Relaxed structures: amorphous Si50K26P18Mg6 oxide

A learned potential made each cell by melting and quenching, and DFT then relaxed it at 0 K.

A cell of the glass, with its volume free (K9Mg2O62P7Si19), relaxed in r2SCAN+rVV10:
99
Lattice="11.3649 0 0 0 11.3649 0 0 0 11.3649" pbc="T T T"
K 8.472 0.062 0.138
O 3.656 3.112 0.123
Si 9.958 5.641 0.378
Si 2.341 2.255 0.579
O 10.517 6.981 1.037
O 9.537 9.457 1.119
O 4.757 7.291 1.443
O 9.674 4.498 1.464
K 6.468 3.535 1.612
K 7.489 7.723 1.602
O 6.503 10.156 1.627
Si 10.575 8.478 1.71
O 0.822 8.875 1.671
O 2.279 2.123 2.148
O 4.093 4.946 2.137
O 2.537 6.999 2.351
P 3.967 6.362 2.476
O 3.187 9.613 2.648
Si 1.988 8.521 2.705
O 7.458 0.826 2.818
P 6.453 11.06 2.793
O 4.953 0.296 2.926
O 11.291 0.995 2.979
Si 9.159 4.627 3.055
O 7.804 5.464 3.068
Mg 9.418 1.281 3.446
Si 1.347 1.536 3.363
O 10.274 8.257 3.351
O 9.048 3.13 3.638
Si 3.672 10.855 3.581
O 10.435 5.432 3.784
O 4.515 6.765 3.852
O 2.4 0.394 3.99
O 1.409 8.441 4.228
O 6.594 10.213 4.151
O 1.284 2.738 4.461
Si 11.196 8.393 4.646
O 2.919 4.863 4.809
O 4.25 10.24 4.985
O 9.435 0.438 5.226
Si 4.166 5.85 5.246
K 7.111 3.343 5.446
Si 1.762 3.937 5.416
Si 10.495 5.576 5.395
K 7.402 6.957 5.363
O 11.05 9.87 5.362
P 5.768 10.33 5.559
O 10.934 7.21 5.748
O 5.438 5.154 5.791
O 0.481 4.783 5.912
O 9.202 5.114 6.138
O 3.482 7.047 6.13
P 9.825 10.622 6.052
O 5.943 0.316 6.162
O 6.022 9.094 6.321
O 8.839 9.616 6.47
K 2.108 10.331 6.504
K 10.127 2.66 6.644
O 2.302 3.174 6.763
O 10.607 11.288 7.326
Si 3.292 7.073 7.724
Mg 0.032 7.334 7.919
O 1.834 6.783 8.201
O 3.79 8.619 8.187
Si 2.04 3.028 8.322
O 4.506 6.177 8.33
O 0.222 9.245 8.31
O 8.443 1.757 8.478
O 9.737 6.738 8.549
K 7.478 8.911 8.533
K 5.838 1.258 8.622
O 7.196 6.006 8.576
O 2.417 1.468 8.687
P 10.772 10.444 8.713
O 0.5 3.303 8.765
O 8.892 4.125 8.95
O 2.984 4 9.164
Si 8.714 5.748 9.182
Si 5.767 5.891 9.26
O 9.493 10.286 9.406
O 2.675 10.354 9.366
O 0.348 0.075 9.536
P 3.927 9.448 9.474
P 8.589 2.715 9.613
O 5.191 10.188 9.587
Si 1.927 0.359 9.768
O 5.413 4.484 10.032
Si 11.286 3.47 10.293
O 9.982 2.49 10.392
O 5.746 7.069 10.423
Si 3.838 4.361 10.471
O 7.507 2.674 10.636
O 11.015 5.01 10.651
O 3.591 8.528 10.708
O 8.616 5.944 10.828
O 3.431 5.863 10.989
O 2.386 0.769 11.248
Si 4.349 7.18 11.233
O 1.032 2.941 11.318

A cell of the glass, with its volume free (K11Mg2O63P7Si19), relaxed in r2SCAN+rVV10:
102
Lattice="11.6089 0 0 0 11.6089 0 0 0 11.6089" pbc="T T T"
O 5.038 7.993 0.309
O 1.433 6.071 0.545
Si 6.321 8.906 0.68
O 8.644 6.219 0.838
O 2.305 0.925 0.896
P 1.117 1.971 0.892
O 9.585 8.592 1.109
O 2.754 9.886 1.075
O 6.068 10.309 1.428
O 11.552 1.128 1.521
K 6.649 2.12 1.714
P 8.73 7.529 1.664
O 7.234 8.026 1.752
O 1.479 3.088 1.85
Si 2.716 11.297 1.924
O 8.99 0.927 1.951
Mg 0.997 4.981 2.024
O 4.288 0.14 2.218
O 4.817 4.893 2.228
K 0.205 9.269 2.204
K 3.624 7.335 2.3
O 10.851 5.241 2.642
Si 10.369 1.088 2.676
P 5.339 10.745 2.811
O 9.101 7.167 3.124
K 8.41 10.211 3.16
O 1.886 11.136 3.232
O 4.725 9.514 3.391
O 1.987 5.899 3.641
O 6.306 11.529 3.617
O 10.632 2.38 3.669
Si 5.019 4.637 3.735
Si 9.832 5.736 3.701
O 10.709 11.42 3.695
O 8.491 4.819 3.895
O 6.176 3.535 4.161
K 1.827 1.897 4.365
O 3.572 4.169 4.56
O 5.451 5.967 4.673
Si 7.619 3.859 4.825
P 2.461 5.231 4.896
O 8.425 2.489 5.105
Si 10.073 2.487 5.197
O 10.458 6.11 5.161
K 2.934 9.836 5.226
Si 10.507 11.211 5.339
O 1.306 4.514 5.597
O 9.228 10.346 5.602
O 3.201 6.235 5.867
O 3.764 0.956 5.994
O 10.465 1.13 5.976
O 10.645 3.749 5.964
O 0.318 10.638 5.984
Si 4.826 6.27 6.129
K 6.751 0.367 6.203
O 7.418 4.604 6.292
Si 11.429 5.256 6.25
O 0.752 6.665 6.715
O 5.248 7.711 6.71
K 9.589 8.154 6.814
O 1.577 1.069 7.188
P 3.139 1.514 7.233
O 6.018 2.665 7.163
O 5.225 5.124 7.238
P 6.381 4.065 7.342
Si 0.889 11.185 7.429
O 3.14 2.939 7.621
O 2.215 10.227 7.746
O 11.038 5.2 7.907
Si 5.566 8.437 8.143
O 4.782 9.854 8.122
Si 0.395 6.519 8.325
O 7.151 8.706 8.318
O 3.717 0.664 8.487
K 11.384 2.654 8.644
O 11.464 11.203 8.601
O 7.017 4.376 8.729
Si 3.482 10.666 8.67
O 11.322 7.826 8.872
O 8.693 2.434 9.179
O 5.058 7.47 9.315
O 1.542 5.974 9.38
Mg 11.144 9.554 9.616
O 9.25 9.741 9.585
Si 8.067 8.745 9.71
P 7.715 3.335 9.826
O 8.44 7.157 9.975
K 3.808 3.048 10.235
O 3.218 10.435 10.223
O 8.52 4.486 10.589
O 6.623 2.795 10.674
Si 2.155 6.46 10.814
Si 5.022 6.792 10.782
O 2.455 8.06 10.753
K 9.79 0.513 10.876
O 3.724 5.852 10.862
O 7.067 9.209 10.918
Si 7.985 5.966 10.954
O 0.814 2.348 11.098
O 6.374 5.949 11.058
O 0.638 9.958 11.143
Si 2.174 9.598 11.172

A cell of the glass, with its volume free (K10Mg3O61P6Si19), relaxed in r2SCAN+rVV10:
99
Lattice="11.5072 0 0 0 11.5072 0 0 0 11.5072" pbc="T T T"
Si 11.059 1.674 0.065
O 5.383 0.888 0.424
O 11.212 3.218 0.442
Si 0.552 9.114 0.444
O 8.654 10.45 0.578
Si 10.085 4.371 0.789
Si 0.728 6.251 0.96
K 7.81 1.444 1.131
P 3.524 4.826 1.162
O 9.053 8.244 1.345
O 10.468 0.944 1.399
O 8.738 3.894 1.436
O 2.159 5.593 1.369
O 4.661 5.779 1.368
O 0.726 7.808 1.381
O 0.55 10.385 1.445
K 3.985 8.474 1.484
O 10.986 5.472 1.621
K 3.011 0.741 1.828
K 7.289 6.058 1.812
O 3.534 3.513 1.863
Si 8.73 9.7 2.052
Si 11.122 11.313 2.365
O 7.312 9.547 2.798
O 9.873 10.431 2.956
O 0.54 0.562 3.487
O 5.102 10.471 3.468
O 7.215 0.44 3.554
K 5.104 2.25 3.688
O 2.863 7.786 3.729
P 6.556 10.611 3.766
O 1.458 9.838 3.924
O 0.343 7.617 4.332
P 1.646 8.311 4.414
Si 1.338 11.254 4.71
O 2.807 0.341 5.062
O 6.922 9.957 5.137
O 6.45 3.981 5.187
K 8.584 1.885 5.311
K 4.684 8.294 5.522
O 2.036 8.666 5.929
O 5.37 0.952 5.988
K 10.261 6.507 5.985
O 0.328 11.315 5.968
O 4.114 3.633 6.092
O 9.261 10.665 6.181
Si 3.946 0.297 6.351
P 5.639 3.97 6.426
Si 7.859 9.818 6.514
O 8.228 8.301 6.782
O 1.537 3.457 6.947
Si 10.73 10.566 6.901
O 5.415 5.504 6.951
O 4.068 10.402 7.078
Si 3.082 3.021 7.232
Si 1.133 8.187 7.24
O 11.23 9.065 7.179
O 0.999 6.64 7.254
O 3.226 1.44 7.354
O 6.129 3.165 7.598
Mg 6.491 0.988 7.689
O 6.974 10.504 7.666
O 10.614 2.474 7.773
O 8.311 1.468 8.239
Si 0.488 3.215 8.178
O 5.386 7.618 8.216
P 5.944 6.238 8.267
O 10.571 11.395 8.295
O 7.415 6.047 8.396
O 1.988 8.714 8.527
Mg 5.316 9.777 8.473
Si 9.82 1.285 8.646
O 3.511 3.757 8.629
Mg 8.589 7.635 8.553
O 10.202 6.724 8.835
O 0.17 4.533 8.996
K 2.605 6.33 9.141
O 1.281 2.207 9.154
O 2.007 11.149 9.316
O 5.48 0.63 9.366
O 5.307 5.417 9.484
K 7.915 3.757 9.556
Si 2.596 9.667 9.669
Si 10.9 5.723 9.797
Si 4.432 4.091 9.891
Si 1.942 1.056 10.013
O 4.137 9.555 9.968
O 8.193 8.524 10.189
O 10.07 1.524 10.278
O 5.418 2.898 10.408
P 4.98 1.341 10.581
O 3.412 1.5 10.568
O 9.789 5.051 10.816
O 0.576 6.254 10.834
O 10.736 9.113 11.014
O 3.425 4.545 11.069
O 1.896 9.219 11.091
Si 9.131 9.022 11.322
O 1.023 1.016 11.356

A cell of the glass, with its volume free (K9Mg2O62P7Si19), relaxed in r2SCAN+rVV10:
99
Lattice="11.7223 0 0 0 11.7223 0 0 0 11.7223" pbc="T T T"
P 4.495 11.578 0.004
O 3.283 0.652 0.346
O 11.605 1.552 0.254
O 9.453 3.036 0.275
Si 11.09 3.11 0.409
O 8.28 0.799 0.526
O 4.97 8.151 0.598
O 6.198 3.508 0.749
Si 2.092 6.149 1.129
O 5.399 11.162 1.127
K 3.704 3.199 1.27
O 3.932 5.946 1.262
O 0.391 6.401 1.356
O 2.566 7.78 1.437
P 4.11 7.421 1.667
K 7.827 10.026 1.673
O 11.354 3.795 1.822
K 1.668 11.71 2.136
K 6.57 1.619 2.396
O 1.957 4.995 2.382
Si 0.302 5.158 2.44
O 4.616 7.725 3.018
O 3.848 0.929 3.55
K 11.445 8.21 3.558
O 8.757 8.253 3.623
K 8.732 4.68 3.748
O 11.331 5.569 3.793
K 4.892 10.229 3.822
O 4.572 3.303 4.058
O 7.672 11.456 4.083
O 0.72 2.958 4.326
O 8.666 2.075 4.376
O 2.125 10.004 4.531
P 4.129 1.981 4.568
K 3.784 5.689 4.645
O 1.047 0.516 4.726
P 8.391 0.727 4.938
Si 8.366 8.24 5.138
P 1.262 1.987 5.311
Mg 0.083 4.569 5.372
O 9.756 0.128 5.532
O 2.826 2.143 5.511
O 6.828 8.743 5.512
P 1.413 10.84 5.525
O 5.158 1.477 5.64
O 11.707 10.191 5.741
O 8.492 6.741 5.845
O 9.331 9.236 6.06
O 1.693 5.148 6.206
O 7.62 0.896 6.333
O 10.142 4.675 6.31
Si 10.219 10.517 6.356
O 5.648 10.842 6.595
Si 6.051 0.684 6.736
O 0.689 2.078 6.687
O 1.994 11.237 6.838
Si 6.142 9.318 6.852
Si 9.338 5.881 6.951
O 4.826 8.439 7.212
Si 1.971 5.757 7.631
K 9.83 2.378 7.667
O 10.259 6.976 7.723
O 3.532 6.201 7.762
O 1.151 7.157 7.887
O 10.297 10.864 7.947
Mg 1.792 1.096 8.067
O 8.328 5.244 8.084
O 7.195 9.296 8.078
O 5.977 1.285 8.205
O 6.013 6.404 8.326
Si 4.634 7.228 8.284
Si 11.487 7.31 8.697
O 3.435 1.447 8.819
O 1.564 4.76 8.875
Si 7.335 5.959 9.14
O 11.361 8.823 9.201
O 0.409 1.378 9.294
Si 4.87 1.628 9.379
Si 10.446 10.109 9.403
Si 7.67 8.897 9.565
O 8.025 7.329 9.696
O 4.326 7.887 9.746
O 5.181 3.12 9.97
O 11.532 6.34 9.996
O 8.97 9.754 9.966
O 9.701 1.346 10.206
Si 0.876 5.15 10.291
O 7.622 2.517 10.425
O 6.967 5.028 10.378
Si 11.294 0.877 10.489
O 5.318 0.576 10.597
O 6.477 9.256 10.6
O 11.168 10.982 10.565
Si 6.414 3.596 10.935
O 0.021 3.928 10.916
Si 4.924 8.886 10.864
O 4.016 10.221 10.973
P 8.685 1.84 11.292
O 2.061 5.574 11.316

A cell of the glass, with its volume free (K11Mg2O63P7Si19), relaxed in r2SCAN+rVV10:
102
Lattice="11.3803 0 0 0 11.3803 0 0 0 11.3803" pbc="T T T"
O 3.112 8.173 0.268
P 3.53 0.32 0.602
K 8.197 3.483 0.633
Si 4.023 6.815 0.58
O 5.511 7.439 0.959
O 10.503 6.38 1.235
O 4.675 10.814 1.218
Si 6.307 11.027 1.162
O 8.097 7.482 1.465
O 2.715 0.918 1.682
O 6.741 1.116 1.714
O 3.391 5.927 1.689
Si 6.629 6.98 2.001
Si 9.587 7.438 2.069
O 10.138 8.964 2.181
O 6.862 9.944 2.209
K 3.994 3.482 2.304
O 6.825 5.408 2.357
O 0.359 10.887 2.507
K 2.941 9.059 2.927
P 11.044 9.766 3.229
Si 6.799 1.535 3.294
O 7.278 3.071 3.325
K 1.484 5.528 3.292
Mg 1.577 0.919 3.382
O 6.231 7.74 3.418
O 10.183 4.399 3.524
O 9.522 6.856 3.605
Si 6.433 9.326 3.666
Si 6.773 4.582 3.772
O 5.308 1.337 3.864
O 0.509 8.799 3.966
O 7.916 0.665 4.085
O 2.271 2.859 4.157
P 9.537 5.463 4.311
O 5.219 10.178 4.262
O 10.021 10.438 4.251
O 2.935 11.336 4.393
O 5.444 4.646 4.538
Si 4.453 0.194 4.722
O 8.054 5.17 4.691
O 3.006 7.29 4.66
O 7.696 9.431 4.657
Si 8.562 10.764 4.861
O 0.307 1.396 4.955
Si 1.357 2.504 5.426
O 10.177 5.734 5.688
K 9.474 2.475 5.783
O 0.654 3.889 6.046
P 2.652 7.15 6.081
O 4.633 0.839 6.244
O 1.205 6.49 6.163
K 0.607 10.273 6.336
K 4.206 3.821 6.41
K 6.238 6.997 6.411
O 8.572 11.257 6.405
Si 0.151 5.333 6.55
O 2.225 1.927 6.734
O 3.57 6.265 6.884
O 2.532 8.519 6.85
O 5.112 9.286 6.93
Si 3.407 1.001 7.326
O 8.559 9.023 7.583
Si 3.742 9.424 7.623
O 2.931 10.888 7.717
P 8.922 10.438 7.779
O 11.282 8.171 7.991
O 11.062 5.255 8.079
O 9.054 3.441 8.185
O 10.259 10.949 8.172
O 5.369 5.081 8.476
O 3.981 1.824 8.621
K 6.863 2.304 8.698
Mg 3.449 5.868 8.755
O 7.831 11.109 8.809
Si 10.213 4.124 8.954
O 1.827 6.87 9.148
O 2.699 4.055 9.206
P 0.656 7.817 9.188
O 3.776 9.008 9.232
O 0.068 3.139 9.486
K 8.194 7.56 9.806
O 1.21 9.13 9.936
Si 3.682 2.623 10.047
Si 5.576 5.022 10.063
Si 1.407 3.752 10.165
O 11.073 7.275 10.335
O 9.846 4.972 10.362
P 8.227 11.147 10.382
K 11.358 0.234 10.485
O 4.325 6.095 10.523
Si 2.759 9.182 10.454
O 4.939 3.533 10.554
O 8.612 1.17 10.716
O 9.122 10.019 10.729
O 6.939 5.316 10.765
O 2.211 2.529 10.898
O 6.771 10.846 11.013
O 4.266 1.267 11.051
Si 10.961 5.873 11.132
O 2.699 10.705 11.119
O 0.931 4.959 11.184

A cell of the glass, with its volume free (K9Mg3O63P7Si19), relaxed in r2SCAN+rVV10:
101
Lattice="11.6636 0 0 0 11.6636 0 0 0 11.6636" pbc="T T T"
O 9.545 7.46 0.019
Si 1.508 7.705 0.003
O 4.186 4.614 0.057
P 2.857 5.164 0.314
P 10.562 6.303 0.282
Mg 5.415 10.248 0.397
K 6.427 6.356 0.732
P 7.288 1.166 0.984
K 10.14 3.058 1.239
O 6.763 11.449 1.166
O 6.137 2.286 1.301
O 10.174 9.686 1.37
O 1.313 8.135 1.517
O 10.768 5.957 1.695
O 2.456 5.225 1.812
O 4.56 9.726 1.996
K 2.703 0.118 2.09
O 7.592 4.212 2.204
O 8.05 1.661 2.337
P 6.972 2.92 2.596
O 3.972 7.246 2.699
Si 9.904 9.215 2.959
Si 2.947 6.071 3.134
Si 1.201 8.23 3.134
O 8.716 8.226 3.097
Si 4.017 8.84 3.166
O 10.997 2.199 3.523
O 11.397 8.697 3.536
O 2.437 9.218 3.561
K 9.06 5.825 3.837
O 1.607 6.76 3.755
O 9.727 10.612 3.832
K 6.574 11.15 3.818
O 6.292 2.723 3.881
O 3.72 5.046 4.055
O 4.194 0.518 4.193
O 4.961 8.971 4.473
P 10.379 2.413 4.856
O 3.416 2.756 5.056
O 9.569 3.621 5.147
O 1.993 0.791 5.25
O 9.424 1.144 5.234
P 3.521 1.209 5.314
Si 9.929 11.242 5.292
Si 3.838 4.255 5.444
O 11.461 11.281 5.828
O 11.515 2.248 5.989
Si 5.369 8.585 5.996
O 5.345 4.388 6.069
O 5.267 6.969 6.083
Si 0.716 0.885 6.239
O 6.939 8.965 6.246
K 7.332 2.557 6.331
O 9.091 10.469 6.443
O 2.832 4.958 6.499
O 6.642 11.559 6.555
O 4.004 1.035 6.717
Si 7.544 10.314 6.948
Si 5.673 5.707 7.001
O 4.431 9.358 7.041
O 7.189 5.715 7.494
K 11.454 7.232 7.583
Mg 4.967 11.278 7.575
O 1.164 0.895 7.78
Si 3.061 5.593 8.007
O 2.417 7.022 8.195
Mg 2.877 8.941 8.232
O 4.679 5.615 8.276
O 0.948 9.479 8.359
O 7.537 10.225 8.582
O 9.416 5.889 8.734
O 2.546 4.376 8.977
Si 7.8 6.155 8.989
O 7.695 7.772 9.113
O 3.493 10.663 9.082
O 0.001 4.824 9.194
O 9.467 3.174 9.275
O 5.345 0.593 9.351
K 9.311 0.642 9.396
Si 1.434 1.078 9.351
Si 10.044 4.592 9.5
O 2.99 1.312 9.763
Si 1.235 4.007 9.804
Si 7.283 9.164 9.816
O 0.777 2.458 9.881
Si 0.671 9.876 9.855
P 4.04 0.128 9.958
K 5.887 3.207 10.215
O 7.214 5.364 10.197
O 0.779 11.495 10.161
O 5.884 9.173 10.549
O 10.882 9.467 10.477
O 1.757 9.012 10.777
O 8.382 9.647 10.963
O 10.081 5.077 11.147
O 0.187 6.849 11.205
O 8.069 1.5 11.444
O 1.632 4.393 11.378
O 4.068 11.511 11.437
O 2.753 6.654 11.466
Si 9.753 9.113 11.585
